Relaxed structures from a DFT study of SiH4 adsorbed on Ni/Si-terminated NiSi(010) (axes b < a < c)

They can include metastable forms and reference structures, such as a clean host or a free molecule. Learned potentials proposed many of the starting structures, and made any amorphous part.

A slab (H4Ni40Si41), relaxed in rev-vdW-DF2 with the first 32 atoms held:
85
Lattice="11.2008 0 0 -5.6004 10.3126 0 0 0 22.5" pbc="T T F"
Ni 1.742 0.04 6
Ni 7.342 0.04 6
Si -0.473 0.931 6
Si 5.128 0.931 6
Ni 1.058 2.618 6
Ni 6.659 2.618 6
Si 3.273 3.509 6
Si 8.873 3.509 6
Ni 1.742 5.196 6
Ni 7.343 5.196 6
Si -0.473 6.087 6
Si 5.128 6.087 6
Ni 1.058 7.774 6
Ni 6.659 7.774 6
Si -2.328 8.666 6
Si 3.273 8.666 6
Si 2.328 1.647 7.682
Si 7.928 1.647 7.682
Ni -1.058 2.538 7.682
Ni 4.542 2.538 7.682
Si 0.473 4.225 7.682
Si 6.073 4.225 7.682
Ni -1.742 5.117 7.682
Ni 3.858 5.117 7.682
Si -3.273 6.803 7.682
Si 2.328 6.803 7.682
Ni -1.058 7.695 7.682
Ni 4.542 7.695 7.682
Si 0.473 9.382 7.682
Si 6.073 9.382 7.682
Ni -1.742 10.273 7.682
Ni 3.858 10.273 7.682
Si 5.16 0.922 9.321
Ni 6.672 2.629 9.337
Si 3.246 3.537 9.329
Ni 7.346 5.203 9.343
Si -0.444 6.072 9.348
Si -2.361 8.685 9.326
Ni 7.354 0.046 9.355
Ni 1.729 0.068 9.38
Si -0.473 0.961 9.357
Ni 1.054 2.643 9.353
Si 8.877 3.505 9.354
Ni 1.744 5.21 9.352
Si 5.121 6.096 9.36
Ni 1.067 7.779 9.378
Ni 6.646 7.785 9.355
Si 3.27 8.664 9.361
Ni 4.55 2.543 10.904
Si 6.082 4.226 11.019
Ni -1.72 5.101 11.008
Si -3.253 6.783 11.023
Ni -1.071 7.711 10.957
Si 0.45 9.399 11.029
Si 6.06 9.351 11.038
Ni -1.73 10.303 10.999
Ni 3.864 10.295 11.027
Si 2.326 1.701 11.069
Si 7.905 1.652 11.055
Ni -1.071 2.544 11.083
Si 0.514 4.181 11.098
Ni 3.869 5.121 11.06
Si 2.305 6.742 11.093
Ni 4.507 7.696 11.061
Ni 1.771 0.066 12.539
Ni 7.291 0.093 12.592
Si -0.337 0.898 12.613
Ni 6.601 2.667 12.592
Ni 7.347 5.234 12.582
Si -0.454 6.107 12.603
Ni 1.014 7.813 12.561
Ni 6.696 7.8 12.572
Si -2.374 8.637 12.634
Si 3.144 8.677 12.64
Si 5.142 0.929 12.676
Si 3.368 3.446 12.653
Si 8.748 3.481 12.68
Si 5.232 6.074 12.671
Ni 1.148 2.651 12.832
Ni 1.713 5.159 12.787
H 2.022 5.515 14.328
H 0.65 2.548 14.351
Si 1.234 4.069 14.764
H 0.012 4.572 15.464
H 2.24 3.647 15.782

A slab (H4Ni40Si41), relaxed in rev-vdW-DF2 with the first 32 atoms held:
85
Lattice="11.2008 0 0 -5.6004 10.3126 0 0 0 22.5" pbc="T T F"
Ni 1.742 0.04 6
Ni 7.342 0.04 6
Si -0.473 0.931 6
Si 5.128 0.931 6
Ni 1.058 2.618 6
Ni 6.659 2.618 6
Si 3.273 3.509 6
Si 8.873 3.509 6
Ni 1.742 5.196 6
Ni 7.343 5.196 6
Si -0.473 6.087 6
Si 5.128 6.087 6
Ni 1.058 7.774 6
Ni 6.659 7.774 6
Si -2.328 8.666 6
Si 3.273 8.666 6
Si 2.328 1.647 7.682
Si 7.928 1.647 7.682
Ni -1.058 2.538 7.682
Ni 4.542 2.538 7.682
Si 0.473 4.225 7.682
Si 6.073 4.225 7.682
Ni -1.742 5.117 7.682
Ni 3.858 5.117 7.682
Si -3.273 6.803 7.682
Si 2.328 6.803 7.682
Ni -1.058 7.695 7.682
Ni 4.542 7.695 7.682
Si 0.473 9.382 7.682
Si 6.073 9.382 7.682
Ni -1.742 10.273 7.682
Ni 3.858 10.273 7.682
Ni 7.342 0.052 9.344
Si -0.454 0.955 9.336
Si 3.239 3.504 9.344
Si 5.151 6.1 9.325
Ni 1.038 7.784 9.346
Ni 6.664 7.788 9.334
Si -2.332 8.684 9.342
Si 3.236 8.659 9.315
Ni 1.75 0.064 9.364
Si 5.142 0.939 9.35
Ni 1.048 2.639 9.353
Ni 6.682 2.634 9.399
Si 8.897 3.519 9.367
Ni 1.725 5.198 9.378
Ni 7.359 5.199 9.378
Si -0.475 6.073 9.37
Ni 3.868 10.259 10.947
Ni 4.511 2.536 11.007
Si 5.998 4.254 11.012
Ni 3.84 5.151 10.957
Si -3.252 6.815 11.03
Si 2.316 6.832 11.028
Ni -1.065 7.711 11.011
Ni 4.506 7.706 10.978
Si 6.064 9.348 10.991
Si 0.473 9.381 11.039
Ni -1.723 10.285 11.034
Si 7.961 1.62 11.051
Si 2.313 1.669 11.08
Ni -1.058 2.521 11.08
Si 0.488 4.167 11.111
Ni -1.704 5.121 11.101
Ni 1.734 0.031 12.53
Ni 6.624 2.665 12.502
Ni 7.246 5.279 12.535
Ni 7.362 0.065 12.587
Si -0.409 0.78 12.63
Si 3.225 3.534 12.627
Si 8.704 3.567 12.628
Ni 1.767 5.253 12.571
Ni 1.096 7.843 12.601
Ni 6.637 7.807 12.562
Si 5.219 0.902 12.666
Si -0.368 6.138 12.668
Si 5.113 6.106 12.667
Si -2.405 8.623 12.669
Si 3.253 8.649 12.692
Ni 1.045 2.596 12.832
H -1.715 3.538 14.088
H 1.373 2.392 14.362
Si -0.21 3.026 14.648
H -0.809 1.929 15.471
H 0.022 4.212 15.531

A slab (H4Ni40Si41), relaxed in rev-vdW-DF2 with the first 32 atoms held:
85
Lattice="11.2008 0 0 -5.6004 10.3126 0 0 0 22.5" pbc="T T F"
Ni 1.742 0.04 6
Ni 7.342 0.04 6
Si -0.473 0.931 6
Si 5.128 0.931 6
Ni 1.058 2.618 6
Ni 6.659 2.618 6
Si 3.273 3.509 6
Si 8.873 3.509 6
Ni 1.742 5.196 6
Ni 7.343 5.196 6
Si -0.473 6.087 6
Si 5.128 6.087 6
Ni 1.058 7.774 6
Ni 6.659 7.774 6
Si -2.328 8.666 6
Si 3.273 8.666 6
Si 2.328 1.647 7.682
Si 7.928 1.647 7.682
Ni -1.058 2.538 7.682
Ni 4.542 2.538 7.682
Si 0.473 4.225 7.682
Si 6.073 4.225 7.682
Ni -1.742 5.117 7.682
Ni 3.858 5.117 7.682
Si -3.273 6.803 7.682
Si 2.328 6.803 7.682
Ni -1.058 7.695 7.682
Ni 4.542 7.695 7.682
Si 0.473 9.382 7.682
Si 6.073 9.382 7.682
Ni -1.742 10.273 7.682
Ni 3.858 10.273 7.682
Si -0.432 0.924 9.315
Ni 1.076 2.634 9.336
Ni 6.64 2.626 9.341
Si 8.843 3.535 9.319
Ni 1.756 5.206 9.348
Si 3.242 8.681 9.334
Ni 1.759 0.048 9.365
Ni 7.318 0.066 9.408
Si 5.104 0.945 9.366
Si 3.279 3.505 9.364
Ni 7.34 5.21 9.368
Si -0.472 6.099 9.352
Si 5.141 6.076 9.35
Ni 1.048 7.784 9.36
Ni 6.663 7.78 9.365
Si -2.328 8.676 9.366
Ni -1.033 2.558 10.888
Si 7.972 1.742 11.04
Si 0.477 4.246 11.015
Si 6.097 4.151 11.047
Ni -1.73 5.133 11.034
Si 2.352 6.78 11.034
Ni 4.528 7.694 10.971
Si 6.04 9.386 11.025
Ni 3.878 10.306 10.977
Si 2.284 1.652 11.069
Ni 4.501 2.537 11.106
Ni 3.892 5.097 11.051
Si -3.296 6.771 11.084
Ni -1.1 7.699 11.055
Si 0.444 9.348 11.052
Ni -1.737 10.3 11.093
Ni 7.405 0.097 12.47
Ni 1.667 0.082 12.584
Si 5.313 0.963 12.605
Ni 0.97 2.681 12.592
Ni 7.34 5.123 12.634
Ni 1.714 5.25 12.592
Si 5.199 6.085 12.64
Ni 1.088 7.803 12.57
Ni 6.605 7.812 12.576
Si 3.221 8.652 12.623
Si -0.462 0.927 12.66
Si 3.112 3.502 12.686
Si 9.022 3.464 12.669
Si -0.404 6.084 12.69
Si -2.482 8.657 12.653
Ni 6.824 2.665 12.869
H 6.605 4.042 13.664
H 4.714 0.85 14.207
Si 5.822 1.984 14.773
H 4.789 2.832 15.452
H 6.464 1.081 15.779
